Relaxed surfaces of HgAgPd2 (P4/mmm)

Miller indices refer to the conventional cell with roughly a = 4.2 Å, c = 3.7 Å. A slab's termination, or an adsorbate's site, needn't be the most stable one. Unless it was free, the lattice is the bulk crystal's, which may come from another functional.

A (111) slab (7 Ag, 7 Hg and 14 Pd atoms), relaxed in r2SCAN:
28
Lattice="5.6225 0 0 2.3397 5.1125 0 0 0 28.3733" pbc="T T F"
Hg 0.064 0.041 7.11
Ag 4.012 2.576 7.165
Pd 2.867 0.033 7.306
Pd 1.223 2.593 7.306
Pd 4.482 1.08 9.506
Pd 2.848 3.626 9.506
Ag 1.655 1.063 9.565
Hg 5.647 3.626 9.569
Ag 7.267 4.666 11.842
Hg 3.284 2.109 11.851
Pd 6.09 2.103 11.872
Pd 4.446 4.663 11.872
Hg 0.943 0.606 14.187
Pd 3.754 0.606 14.187
Pd 2.113 3.162 14.187
Ag 4.924 3.162 14.187
Ag 2.582 1.658 16.532
Pd 5.402 1.661 16.501
Pd 3.758 4.221 16.501
Hg 6.564 4.215 16.523
Ag 0.231 0.148 18.808
Hg 4.202 2.698 18.805
Pd 3.026 0.131 18.867
Pd 1.378 2.697 18.867
Pd 4.642 1.178 21.067
Pd 3.003 3.73 21.067
Ag 5.837 3.748 21.208
Hg 1.823 1.17 21.263

A (100) slab (4 Ag, 4 Hg and 8 Pd atoms), relaxed in r2SCAN with the first 8 atoms held:
16
Lattice="3.627 0 0 0 4.2962 0 0 0 29.4367" pbc="T T F"
Pd 1.813 0 11.496
Ag 0 2.148 11.496
Hg 0 0 13.644
Pd 1.813 2.148 13.644
Pd 1.813 0 15.792
Ag 0 2.148 15.792
Hg 0 0 17.94
Pd 1.813 2.148 17.94
Ag 0 2.148 7.145
Pd 1.813 0 7.32
Pd 1.813 2.148 9.316
Hg 0 0 9.369
Pd 1.813 0 20.109
Ag 0 2.148 20.063
Pd 1.813 2.148 22.123
Hg 0 0 22.317

A (101) slab (12 Ag, 12 Hg and 24 Pd atoms), relaxed in r2SCAN:
48
Lattice="5.6225 0 0 0 8.5924 0 0 0 31.0284" pbc="T T F"
Ag 1.664 6.444 7.31
Pd 4.448 6.444 7.487
Hg 0.055 0.076 8.499
Hg 0.055 4.22 8.499
Pd 2.852 4.354 8.684
Pd 2.852 8.535 8.684
Ag 4.084 2.148 9.845
Pd 1.275 2.148 9.9
Pd 1.155 6.444 9.999
Ag 3.997 6.444 10.116
Pd 5.164 0.035 11.344
Pd 5.164 4.261 11.344
Hg 2.342 0.009 11.387
Hg 2.342 4.287 11.387
Ag 0.749 2.148 12.731
Pd 3.558 2.148 12.681
Ag 0.665 6.444 12.735
Pd 3.481 6.444 12.811
Hg 4.685 0.01 14.119
Pd 1.867 4.316 14.144
Hg 4.685 4.286 14.119
Pd 1.867 8.573 14.144
Pd 0.243 2.148 15.511
Ag 3.049 2.148 15.461
Pd 0.21 6.444 15.517
Ag 3.027 6.444 15.568
Pd 4.209 0.019 16.884
Hg 1.391 4.307 16.909
Pd 4.209 4.277 16.884
Hg 1.391 8.582 16.909
Pd 2.595 2.148 18.217
Ag 5.411 2.148 18.293
Pd 2.518 6.444 18.347
Ag 5.326 6.444 18.297
Hg 3.734 4.305 19.642
Hg 3.734 8.584 19.642
Pd 0.912 4.332 19.685
Pd 0.912 8.557 19.685
Ag 2.079 2.148 20.912
Pd 4.921 2.148 21.03
Pd 4.801 6.444 21.129
Ag 1.992 6.444 21.183
Pd 3.224 0.058 22.344
Pd 3.224 4.238 22.344
Hg 0.399 4.372 22.529
Hg 0.399 8.516 22.529
Pd 1.628 2.148 23.542
Ag 4.412 2.148 23.719

A (211) slab (14 Ag, 14 Hg and 28 Pd atoms), relaxed in r2SCAN:
56
Lattice="5.6225 0 0 1.8862 14.0257 0 0 0 26.2847" pbc="T T F"
Ag 3.433 13.827 7.35
Pd 6.266 13.673 7.462
Hg 1.932 11.316 7.985
Hg 1.017 4.337 8.065
Pd 3.81 4.287 8.225
Pd 4.711 11.399 8.175
Ag 5.099 1.933 8.784
Ag 5.927 8.989 8.814
Pd 2.285 1.957 8.925
Pd 3.133 9.028 8.95
Hg 4.323 6.605 9.574
Pd 1.512 6.575 9.712
Pd 2.33 13.569 9.84
Hg 5.132 13.573 9.884
Ag 2.573 4.173 10.639
Pd 5.386 4.16 10.591
Pd 6.363 11.14 10.605
Ag 3.536 11.177 10.65
Hg 1.927 8.743 11.41
Pd 4.749 8.73 11.379
Hg 0.968 1.759 11.455
Pd 3.801 1.766 11.456
Ag 5.892 6.337 12.257
Pd 3.096 6.356 12.262
Pd 3.951 13.37 12.369
Ag 6.766 13.351 12.352
Pd 1.415 3.939 13.142
Hg 4.226 3.939 13.142
Pd 2.358 10.952 13.142
Hg 5.169 10.952 13.142
Pd 6.386 8.534 13.915
Ag 3.572 8.553 13.933
Ag 2.56 1.542 14.027
Pd 5.355 1.523 14.022
Hg 1.862 6.12 14.829
Pd 4.651 6.113 14.829
Hg 2.789 13.161 14.874
Pd 5.589 13.175 14.905
Ag 5.879 3.706 15.646
Ag 6.802 10.727 15.635
Pd 3.066 3.719 15.693
Pd 3.975 10.765 15.68
Pd 2.385 8.335 16.445
Hg 5.205 8.331 16.401
Pd 1.317 1.304 16.573
Hg 4.128 1.274 16.71
Pd 7.204 12.876 17.334
Pd 6.167 5.921 17.36
Ag 3.353 5.946 17.501
Ag 4.411 12.916 17.471
Pd 4.641 3.592 18.059
Pd 5.627 10.506 18.11
Hg 1.813 3.542 18.219
Hg 2.784 10.589 18.3
Pd 4.072 8.231 18.823
Ag 1.282 8.078 18.935
